Relaxed structures from a DFT study of an O vacancy in a stack of amorphous Al2O3 between Mo(110) electrodes

They can include metastable forms and reference structures, such as a clean host or a free molecule. Learned potentials proposed many of the starting structures, and made any amorphous part.

A periodic cell (Al66Mo80O98, net moment 1 μB), relaxed in r2SCAN:
244
Lattice="10.3305 0 0 -0.961 10.8722 0 0.2817 -0.5914 27.2371" pbc="T T T"
Mo 1.236 0.735 0.016
Mo 8.919 1.4 0.049
Mo 8.727 4.192 0.019
Mo 3.181 8.206 0.017
Mo 3.622 2.813 0.071
Mo 6.09 4.963 0.101
Mo 0.808 6.156 0.057
Mo 8.533 6.859 0.056
Mo 5.457 10.561 0.052
Mo 7.015 8.646 2.125
Mo 1.755 9.972 2.15
Mo 7.769 0.495 2.195
Mo 5.091 1.178 2.187
Mo 2.472 1.822 2.161
Mo -0.143 2.508 2.193
Mo 7.513 3.167 2.206
Mo 4.873 3.89 2.175
Mo 2.251 4.536 2.182
Mo -0.364 5.173 2.188
Mo 7.29 5.94 2.206
Mo 4.619 6.598 2.203
Mo 1.984 7.231 2.18
Mo -0.648 7.93 2.19
Mo 4.367 9.324 2.165
Mo -0.874 10.647 2.192
Mo 3.916 0.139 4.401
Mo 1.292 0.779 4.428
Mo 8.965 1.474 4.431
Mo 6.322 2.175 4.411
Mo 3.673 2.842 4.422
Mo 1.046 3.491 4.391
Mo 8.729 4.199 4.419
Mo 6.08 4.881 4.423
Mo 3.441 5.55 4.412
Mo 0.802 6.231 4.398
Mo 8.476 6.93 4.375
Mo 5.827 7.618 4.416
Mo 3.193 8.295 4.414
Mo 0.571 8.949 4.419
Mo 8.237 9.643 4.428
Mo 5.601 10.323 4.403
Mo 5.15 1.125 6.639
Mo -0.137 2.508 6.644
Mo 2.257 4.568 6.639
Mo -0.37 5.191 6.569
Mo 7.268 5.884 6.615
Mo 4.656 6.626 6.617
Mo -0.62 7.935 6.627
Mo 7.029 8.651 6.632
Mo 4.384 9.31 6.646
Mo -0.873 10.663 6.639
Mo 7.78 0.482 6.668
Mo 2.493 1.833 6.675
Mo 7.565 3.199 6.657
Mo 4.905 3.856 6.691
Mo 1.999 7.253 6.652
Mo 1.762 9.959 6.672
Mo 8.53 6.863 8.634
Mo 3.372 5.472 8.741
Mo 5.793 7.578 8.74
Mo 3.902 0.108 8.824
Mo 9.159 1.473 8.802
Mo 3.735 2.779 8.821
Mo 8.798 4.241 8.85
Mo 0.525 8.994 8.792
Mo 1.366 0.733 8.907
Mo 6.276 2.112 8.934
Mo 0.977 3.636 8.871
Mo 5.989 4.942 8.879
Mo 0.695 6.29 8.929
Mo 3.199 8.154 8.852
Mo 5.649 10.392 8.921
Mo 8.255 9.623 8.963
O 7.199 3.719 9.983
O 2.716 4.057 10.235
O 9.812 3.067 10.285
O 1.32 7.691 10.424
O 4.352 7.763 10.771
Al 7.839 0.542 11.035
O 1.18 1.03 11.038
Al 8.304 7.75 11.025
O 3.993 -0.214 11.052
Al 9.483 10.446 11.134
Al 4.992 1.41 11.156
O 5.526 4.968 11.225
Al 4.45 9.521 11.167
Al 5.338 6.608 11.637
Al 6.935 3.984 11.742
O 3.468 1.989 11.914
O 7.987 2.206 11.905
Al 2.618 3.482 11.892
Al 2.544 0.377 11.989
O 6.944 7.28 12.058
Al 0.798 8.038 12.09
Al 9.59 3.219 12.166
O 8.539 4.727 12.16
O 0.497 9.749 12.185
O 9.082 -0.107 12.303
O 9.516 7.337 12.4
O 0.979 3.681 12.551
O 5.878 1.06 12.779
O 4.065 9.42 12.968
O 6.306 3.529 13.398
O 3.28 4.166 13.415
Al 8.974 5.906 13.37
O 4.894 6.907 13.362
O 1.837 7.613 13.535
Al 7.398 2.089 13.614
Al 4.81 0.144 13.824
O 3.013 0.251 13.762
Al 6.593 7.425 13.803
Al 3.59 7.994 13.829
O 9.055 2.891 14
Al 7.938 10.365 13.99
Al 1.604 4.327 14.195
Al 4.789 3.744 14.296
O 0.118 5.57 14.289
O 6.973 8.986 14.299
O 7.624 6.167 14.524
O 7.775 0.717 14.713
O 10.457 -0.286 14.916
Al 1.149 6.805 15.043
Al 1.916 -0.096 15.097
O 4.626 2.289 15.262
O 1.052 3.119 15.3
O 5.191 5.133 15.358
O 2.395 5.608 15.36
O 4.362 10.514 15.406
O 3.821 7.897 15.589
Al 9.597 3.298 15.672
O 1.703 9.388 15.917
Al 3.928 6.158 16.032
Al 6.96 -0.093 16.099
Al 6.839 5.392 16.1
O 7.932 3.899 16.223
O 2.109 1.157 16.313
Al 9.884 -0.013 16.605
Al 3.768 1.649 16.624
Al 3.514 9.458 16.638
O 0.462 7.119 16.653
O 7.475 9.901 16.715
O 9.749 1.76 16.896
O 6.701 6.893 17.042
Al 1.383 2.719 17.112
O 0.235 4.179 17.239
O 6.852 1.27 17.297
Al 0.849 8.7 17.421
Al 7.049 3.023 17.562
Al 6.731 8.521 17.632
O 5.213 9.571 17.568
O -0.243 10.092 17.6
O 4.259 0.302 17.692
O 3.149 2.91 17.749
O 5.993 4.381 17.719
O 4.008 6.242 17.734
Al 0.412 5.762 17.901
O 2.635 8.745 18.134
Al 5.838 0.379 18.562
Al 9.501 1.916 18.698
Al 5.288 5.573 18.837
O 8.269 3.174 18.897
O 1.739 6.249 18.983
Al 3.24 7.243 19.01
O 0.828 2.325 19.083
O 0.225 8.378 19.126
O 9.307 0.248 19.197
O 9.552 5.918 19.179
O 5.56 2.083 19.317
Al 4.005 2.956 19.294
O 7.333 8.508 19.3
Al -0.509 9.961 19.437
Al 8.37 4.779 19.683
Al 2.437 9.865 19.66
O 4.905 7.201 19.764
O 4.009 4.617 19.852
O 1.942 -0.043 19.999
O 6.729 5.441 20.036
O 6.724 0.05 20.149
Al 0.766 7.089 20.268
Al 7.422 10.033 20.361
Al 1.578 1.624 20.521
Al 6.482 7.485 20.615
O 2.327 8.317 20.567
O 3.247 2.14 20.706
Al 6.447 1.821 20.925
O 9.092 9.83 21.13
O 9.036 4.514 21.346
O 8.1 1.894 21.404
Al 3.255 5.076 21.411
O 6.456 9.036 21.532
O 5.674 3.306 21.636
O 1.965 6.216 21.601
O -0.374 7.418 21.624
Al 5.056 10.066 21.806
O 0.547 2.021 21.951
Al 6.198 4.982 22.002
Al 9.282 2.897 22.103
O 7.3 6.549 22.056
O 5.349 0.863 22.162
O 4.641 5.856 22.161
Al 9.017 6.085 22.191
Al 4.183 2.468 22.276
Al 2.609 7.773 22.33
O 3.942 8.92 22.478
O 2.933 3.782 22.565
Al -0.448 9.047 22.584
O 1.364 -0.287 23.435
O 1.208 8.315 23.455
O 8.396 8.859 23.632
Al 0.66 1.307 23.661
O 9.207 3.467 23.77
O 6.148 4.716 23.82
O 5.722 10.244 23.761
O 8.948 6.129 23.929
O 9.259 0.94 24.008
O 4.347 2.199 24.036
Al 4.762 5.983 23.985
O 5.833 7.416 24.042
O 3.303 7.158 24.067
Al 7.589 7.294 24.13
Al 5.428 0.732 24.158
Al 4.548 8.731 24.233
Al 7.469 10.264 24.198
Al 2.353 3.948 24.27
O 1.145 5.299 24.395
O 6.701 1.946 24.699
O 1.454 2.493 24.683
Al 1.479 9.812 24.736
O 3.305 10.219 24.655
Al 5.453 3.424 24.913
O 3.873 4.673 24.914
Al 9.744 4.83 24.914
Al 1.638 7.018 24.875
Al 8.445 2.34 24.983
O 7.739 7.427 25.937
O 7.437 10.145 25.945
O 4.914 8.497 26.025
Mo 4.14 -0.367 27.115
Mo 1.264 2.813 27.065
Mo 3.736 4.996 27.127
Mo 0.856 8.388 27.129
Mo 6.544 1.702 27.167
Mo 6.082 7.048 27.202
Mo 8.563 8.959 27.203

A periodic cell (Al66Mo80O98), relaxed in HSE06:
244
Lattice="10.3305 0 0 -0.961 10.8722 0 0.2817 -0.5914 27.2371" pbc="T T T"
Mo 5.825 7.63 0.034
Mo 8.29 9.584 0.034
Mo 1.238 0.764 0.08
Mo 8.945 1.395 0.11
Mo 3.65 2.82 0.09
Mo 8.759 4.231 0.073
Mo 6.086 4.99 0.143
Mo 0.839 6.178 0.12
Mo 8.55 6.872 0.109
Mo 3.229 8.246 0.095
Mo 5.459 10.55 0.075
Mo 7.775 0.511 2.208
Mo 5.099 1.196 2.222
Mo 2.486 1.843 2.177
Mo -0.131 2.532 2.23
Mo 7.527 3.181 2.234
Mo 4.885 3.907 2.194
Mo 2.27 4.552 2.209
Mo -0.344 5.188 2.213
Mo 7.306 5.951 2.234
Mo 4.634 6.61 2.242
Mo 1.997 7.241 2.202
Mo -0.637 7.944 2.224
Mo 7.032 8.662 2.156
Mo 4.376 9.331 2.196
Mo 1.765 9.988 2.194
Mo -0.852 10.653 2.217
Mo 3.919 0.157 4.408
Mo 1.299 0.797 4.45
Mo 8.972 1.491 4.441
Mo 6.331 2.184 4.418
Mo 3.677 2.86 4.443
Mo 1.054 3.504 4.398
Mo 8.735 4.217 4.439
Mo 6.087 4.896 4.441
Mo 3.445 5.558 4.425
Mo 0.814 6.244 4.418
Mo 8.486 6.945 4.39
Mo 5.833 7.629 4.437
Mo 3.199 8.31 4.441
Mo 0.585 8.961 4.432
Mo 8.241 9.663 4.448
Mo 5.606 10.335 4.42
Mo 5.15 1.143 6.642
Mo -0.367 5.201 6.564
Mo 7.271 5.897 6.624
Mo 4.661 6.644 6.63
Mo -0.615 7.954 6.623
Mo 7.024 8.664 6.633
Mo 4.386 9.328 6.644
Mo -0.869 10.678 6.632
Mo 7.777 0.502 6.673
Mo 2.491 1.847 6.673
Mo -0.137 2.523 6.65
Mo 7.566 3.22 6.658
Mo 4.909 3.868 6.69
Mo 2.265 4.587 6.659
Mo 2.01 7.264 6.66
Mo 1.768 9.975 6.681
Mo 8.548 6.878 8.608
Mo 3.384 5.463 8.748
Mo 5.781 7.599 8.717
Mo 3.891 0.133 8.814
Mo 9.154 1.486 8.778
Mo 3.738 2.797 8.809
Mo 8.797 4.239 8.835
Mo 0.529 9.015 8.755
Mo 1.355 0.735 8.888
Mo 6.251 2.133 8.919
Mo 0.953 3.654 8.859
Mo 5.988 4.959 8.87
Mo 0.674 6.296 8.902
Mo 3.21 8.179 8.851
Mo 8.251 9.648 8.925
Mo 5.633 10.419 8.895
O 7.198 3.731 9.959
O 2.704 4.036 10.222
O 9.799 3.073 10.261
O 1.327 7.697 10.326
O 4.341 7.876 10.795
O 3.985 -0.206 11.029
Al 7.823 0.532 10.994
O 1.145 1.012 11.02
Al 8.3 7.768 10.98
Al 4.935 1.455 11.137
Al 9.45 10.431 11.103
O 5.566 5.035 11.192
Al 4.492 9.621 11.247
Al 5.384 6.686 11.559
Al 6.926 4.005 11.712
Al 2.512 0.341 11.945
O 7.992 2.189 11.88
Al 2.565 3.475 11.892
O 3.415 1.974 11.967
Al 0.801 8.003 12.001
Al 9.575 3.216 12.15
O 6.954 7.405 12.069
O 0.466 9.709 12.128
O 8.523 4.717 12.176
O 9.025 -0.182 12.287
O 9.515 7.327 12.341
O 0.939 3.721 12.547
O 5.829 1.098 12.74
O 4.096 9.546 13.066
O 4.903 6.919 13.286
O 1.895 7.534 13.347
O 6.29 3.535 13.362
O 3.239 4.203 13.399
Al 8.97 5.928 13.351
Al 7.368 2.088 13.563
O 2.914 0.157 13.718
Al 3.583 8.002 13.667
Al 6.556 7.45 13.805
Al 4.689 0.38 13.893
O 9.049 2.83 13.997
Al 7.833 10.337 13.97
Al 4.749 3.715 14.222
Al 1.568 4.417 14.192
O 0.116 5.65 14.276
O 6.807 9.014 14.441
O 7.601 6.191 14.498
O 7.636 0.678 14.645
O 9.384 10.545 14.883
O 4.536 2.113 15.008
Al 1.099 6.998 15.041
Al 0.849 10.511 14.964
O 1.123 3.075 15.242
O 5.162 5.088 15.314
O 2.326 5.701 15.373
O 3.855 7.859 15.438
O 4.954 -0.222 15.629
O 1.198 8.851 15.566
Al 9.627 3.235 15.656
Al 6.933 -0.166 16.037
Al 3.906 6.123 15.982
Al 6.853 5.376 16.092
O 7.977 3.871 16.235
O 2.189 0.841 16.256
Al 3.877 1.333 16.494
Al 9.924 -0.076 16.607
Al 3.708 9.158 16.592
O 0.285 6.896 16.715
O 9.848 1.687 16.843
O 7.463 9.97 16.777
Al 1.5 2.581 16.981
O 6.806 6.905 17.047
O 6.679 1.312 17.073
O 0.3 4.013 17.234
Al 0.71 8.474 17.366
O 5.24 9.5 17.435
O 3.281 2.719 17.55
Al 7.012 3.031 17.592
O 6.026 4.456 17.593
O -0.27 9.918 17.602
O 4.085 6.366 17.68
Al 6.808 8.52 17.652
O 2.529 8.69 17.845
Al 0.497 5.587 17.876
O 4.211 0.216 18.218
Al 5.925 0.523 18.476
Al 9.662 1.962 18.623
Al 5.368 5.591 18.8
O 8.339 3.104 18.858
O 1.789 6.243 18.916
O 0.981 2.33 19.029
Al 3.283 7.279 19.029
O 5.689 2.273 19.125
O 9.5 0.323 19.213
Al 4.021 2.944 19.172
O 0.367 8.351 19.217
O 9.697 5.755 19.262
O 7.371 8.639 19.333
Al 2.331 9.904 19.285
Al -0.482 9.908 19.48
O 3.995 4.621 19.73
Al 8.401 4.672 19.718
O 5.052 7.188 19.714
O 6.924 0.235 19.817
O 1.963 -0.06 19.982
O 6.737 5.152 19.977
Al 0.623 6.863 20.199
O 2.822 8.573 20.339
Al 7.462 10.268 20.362
Al 1.628 1.617 20.504
O 3.294 2.158 20.61
Al 6.456 7.76 20.662
Al 6.513 1.828 20.781
O 9.112 9.807 21.147
Al 3.279 5.057 21.334
O 8.128 1.778 21.444
O 8.968 4.465 21.412
O 2.073 6.359 21.4
O 6.417 9.331 21.526
O 5.717 3.269 21.566
O -0.391 7.333 21.613
O 5.302 0.831 21.732
Al 6.189 4.975 21.837
O 7.238 6.616 21.843
O 0.573 2.003 21.941
O 4.639 5.86 22.08
Al 4.293 2.371 22.212
Al 9.269 2.834 22.162
Al 8.891 6.089 22.185
Al 2.671 7.872 22.216
Al 5.068 10.202 22.2
O 2.989 3.761 22.513
O 3.983 8.95 22.603
Al -0.435 9.021 22.595
O 1.25 8.332 23.326
O 1.347 -0.308 23.506
Al 0.702 1.31 23.68
O 6.161 4.71 23.699
O 8.374 8.887 23.652
O 9.243 3.474 23.807
O 6.644 -0.51 23.917
Al 4.796 5.956 23.901
O 8.845 6.136 23.92
O 9.288 0.977 24.031
O 4.51 2.084 23.968
O 3.325 7.121 24.046
O 5.859 7.414 24.018
Al 2.371 3.967 24.218
O 1.145 5.317 24.324
Al 7.599 7.36 24.267
Al 4.489 8.65 24.347
Al 7.481 10.32 24.255
O 1.514 2.504 24.669
Al 5.495 3.447 24.847
Al 1.444 9.754 24.794
O 3.277 10.108 24.811
Al 5.391 0.727 24.875
O 6.776 2.013 24.869
O 3.912 4.645 24.87
Al 9.752 4.872 24.916
Al 1.681 7.004 24.869
Al 8.528 2.373 25.066
O 7.758 7.464 26.028
O 7.478 10.161 25.995
O 4.993 8.405 26.076
Mo 1.288 2.835 27.108
Mo 3.77 4.98 27.149
Mo 4.13 -0.363 27.163
Mo 6.583 1.725 27.204
Mo 0.886 8.397 27.151

A periodic cell (Al66Mo80O98), relaxed in HSE06:
244
Lattice="10.3305 0 0 -0.961 10.8722 0 0.2817 -0.5914 27.2371" pbc="T T T"
Mo 5.808 7.601 0.046
Mo 8.277 9.562 0.042
Mo 1.221 0.737 0.087
Mo 8.931 1.371 0.118
Mo 3.638 2.798 0.099
Mo 8.738 4.207 0.069
Mo 6.073 4.965 0.139
Mo 0.821 6.14 0.122
Mo 8.541 6.849 0.117
Mo 3.209 8.217 0.11
Mo 5.445 10.536 0.09
Mo 7.77 0.488 2.216
Mo 5.093 1.176 2.23
Mo 2.48 1.822 2.184
Mo -0.136 2.513 2.233
Mo 7.522 3.16 2.238
Mo 4.88 3.886 2.196
Mo 2.265 4.531 2.214
Mo -0.348 5.167 2.216
Mo 7.302 5.927 2.238
Mo 4.633 6.587 2.246
Mo 1.993 7.216 2.206
Mo -0.642 7.92 2.229
Mo 7.027 8.64 2.164
Mo 4.37 9.312 2.204
Mo 1.759 9.967 2.202
Mo -0.861 10.636 2.226
Mo 3.92 0.139 4.414
Mo 8.972 1.47 4.446
Mo 6.332 2.165 4.419
Mo 3.677 2.84 4.444
Mo 1.054 3.485 4.398
Mo 8.736 4.196 4.44
Mo 6.089 4.875 4.439
Mo 3.447 5.537 4.424
Mo 0.813 6.223 4.418
Mo 8.488 6.923 4.391
Mo 5.836 7.609 4.436
Mo 3.201 8.288 4.439
Mo 0.585 8.942 4.433
Mo 5.607 10.314 4.422
Mo 1.299 0.777 4.45
Mo 8.244 9.64 4.451
Mo 5.157 1.122 6.639
Mo -0.129 2.507 6.645
Mo -0.362 5.184 6.564
Mo 7.277 5.879 6.617
Mo 4.672 6.623 6.618
Mo -0.603 7.932 6.628
Mo 7.036 8.646 6.631
Mo 4.396 9.306 6.642
Mo -0.857 10.658 6.636
Mo 7.789 0.486 6.667
Mo 2.499 1.832 6.671
Mo 7.573 3.202 6.653
Mo 4.916 3.847 6.688
Mo 2.267 4.572 6.653
Mo 2.014 7.249 6.654
Mo 1.773 9.957 6.676
Mo 8.557 6.865 8.608
Mo 3.388 5.453 8.729
Mo 5.791 7.563 8.717
Mo 3.907 0.119 8.802
Mo 9.17 1.475 8.767
Mo 3.746 2.785 8.796
Mo 0.962 3.642 8.847
Mo 8.807 4.228 8.826
Mo 3.216 8.156 8.812
Mo 0.546 8.992 8.766
Mo 1.376 0.728 8.88
Mo 6.273 2.116 8.912
Mo 5.997 4.939 8.856
Mo 0.687 6.296 8.931
Mo 8.265 9.625 8.926
Mo 5.656 10.408 8.886
O 7.209 3.727 9.951
O 2.714 4.052 10.194
O 9.811 3.064 10.253
O 1.325 7.669 10.399
O 4.405 7.775 10.698
O 4.007 -0.187 11.014
Al 7.862 0.531 10.987
O 1.191 1.021 10.993
Al 8.334 7.732 10.986
Al 4.992 1.437 11.127
Al 4.459 9.537 11.102
Al -0.822 10.432 11.08
O 5.547 4.986 11.196
Al 5.382 6.631 11.586
Al 6.941 3.986 11.707
Al 2.555 0.382 11.941
O 3.466 2 11.901
O 7.997 2.199 11.863
Al 2.616 3.49 11.858
O 6.986 7.283 12.048
Al 9.591 3.22 12.131
Al 0.81 8.037 12.062
O 0.52 9.747 12.146
O 8.539 4.728 12.155
O 9.111 -0.134 12.253
O 9.534 7.34 12.387
O 0.98 3.686 12.522
O 5.878 1.07 12.741
O 4.057 9.418 12.9
O 4.914 6.947 13.306
O 6.315 3.532 13.368
O 3.274 4.199 13.376
Al 8.981 5.916 13.354
O 1.849 7.61 13.517
Al 7.402 2.081 13.56
O 3.02 0.246 13.722
Al 4.813 0.136 13.762
Al 6.602 7.444 13.772
Al 3.603 8.009 13.798
Al 7.975 10.35 13.936
O 9.07 2.872 13.952
Al 1.606 4.329 14.162
Al 4.791 3.774 14.255
O 0.131 5.579 14.269
O 6.979 8.995 14.309
O 7.644 6.214 14.544
O 7.809 0.693 14.611
O -0.804 10.545 14.897
Al 1.167 6.801 15.023
Al 1.938 -0.094 15.052
O 4.59 2.322 15.207
O 1.066 3.119 15.269
O 5.205 5.202 15.288
O 4.373 10.482 15.33
O 2.392 5.597 15.379
Al 9.605 3.256 15.62
O 3.798 7.899 15.562
O 1.687 9.383 15.897
Al 6.995 -0.136 15.967
Al 3.926 6.168 16.025
Al 6.875 5.369 16.065
O 7.991 3.893 16.194
O 2.105 1.123 16.311
Al 9.937 -0.059 16.586
Al 3.776 1.671 16.584
Al 3.532 9.482 16.636
O 0.466 7.085 16.659
O 7.494 9.923 16.696
O 9.805 1.718 16.832
O 6.873 1.323 17.06
Al 1.423 2.726 17.068
O 0.242 4.149 17.229
O 6.753 6.875 17.236
Al 0.88 8.666 17.355
Al 7.01 3.029 17.548
O 6.069 4.479 17.542
O 5.244 9.583 17.492
O 4.303 0.314 17.602
O 3.162 2.975 17.65
O 4.115 6.315 17.725
Al 6.787 8.609 17.719
O -0.365 9.874 17.661
Al 0.499 5.711 17.881
O 2.607 8.735 18.132
Al 5.907 0.498 18.316
Al 9.605 1.982 18.59
Al 5.694 5.898 18.557
O 8.302 3.13 18.866
O 5.567 2.29 19.031
O 0.919 2.36 19.007
O 1.771 6.277 18.965
Al 3.372 7.176 19.094
Al 3.973 3.13 19.23
O 9.424 0.404 19.277
O 9.671 5.828 19.26
O 0.388 8.39 19.346
O 7.659 8.673 19.293
Al 9.469 9.746 19.486
O 5.229 7.377 19.625
Al 8.394 4.703 19.69
Al 1.871 9.408 19.675
O 6.831 0.309 19.759
O 3.86 4.748 19.857
O 6.733 5.203 19.916
O 1.852 -0.117 20.06
Al 0.629 6.807 20.304
Al 1.584 1.582 20.456
O 3.23 2.195 20.604
Al 6.614 7.957 20.625
O 2.742 8.239 20.584
Al 8.378 -0.082 20.669
Al 6.365 1.827 20.682
O 9.003 9.911 21.263
O 8.065 1.648 21.428
O 8.912 4.448 21.392
Al 3.138 5.001 21.427
O 5.657 3.285 21.498
O 6.395 9.498 21.506
O 1.843 6.177 21.598
O 9.845 7.376 21.628
O 5.233 0.832 21.738
Al 6.051 5.051 21.723
O 7.177 6.674 21.802
O 0.5 1.979 21.912
Al 9.21 2.808 22.139
O 4.492 5.92 22.107
Al 4.237 2.366 22.219
Al 8.808 6.091 22.175
Al 4.967 10.194 22.233
Al 2.661 7.69 22.372
O 2.954 3.701 22.606
Al -0.501 9.029 22.639
O 3.927 8.912 22.659
O 1.195 8.269 23.425
O 1.318 -0.34 23.523
O 6.091 4.701 23.616
Al 0.659 1.281 23.652
O 8.316 8.86 23.689
O 9.184 3.438 23.781
Al 4.76 5.936 23.919
O 8.783 6.099 23.91
O 5.627 10.343 23.944
O 9.242 0.941 24.009
O 4.5 2.071 23.977
O 5.821 7.391 24.044
O 3.277 7.086 24.116
Al 2.339 3.919 24.308
Al 7.557 7.333 24.295
Al 7.426 10.296 24.274
O 1.104 5.274 24.415
Al 4.465 8.646 24.385
O 1.455 2.45 24.683
Al 5.495 3.442 24.821
Al 1.41 9.725 24.818
O 3.241 10.094 24.848
Al 5.356 0.722 24.903
O 6.759 1.996 24.869
O 3.897 4.627 24.905
Al 9.688 4.832 24.914
Al 1.608 6.982 24.926
Al 8.51 2.342 25.07
O 7.741 7.44 26.047
O 7.454 10.141 26.01
O 4.979 8.388 26.101
Mo 1.268 2.801 27.124
Mo 4.115 -0.385 27.176
Mo 6.57 1.704 27.211
Mo 3.761 4.95 27.154
Mo 0.865 8.377 27.185
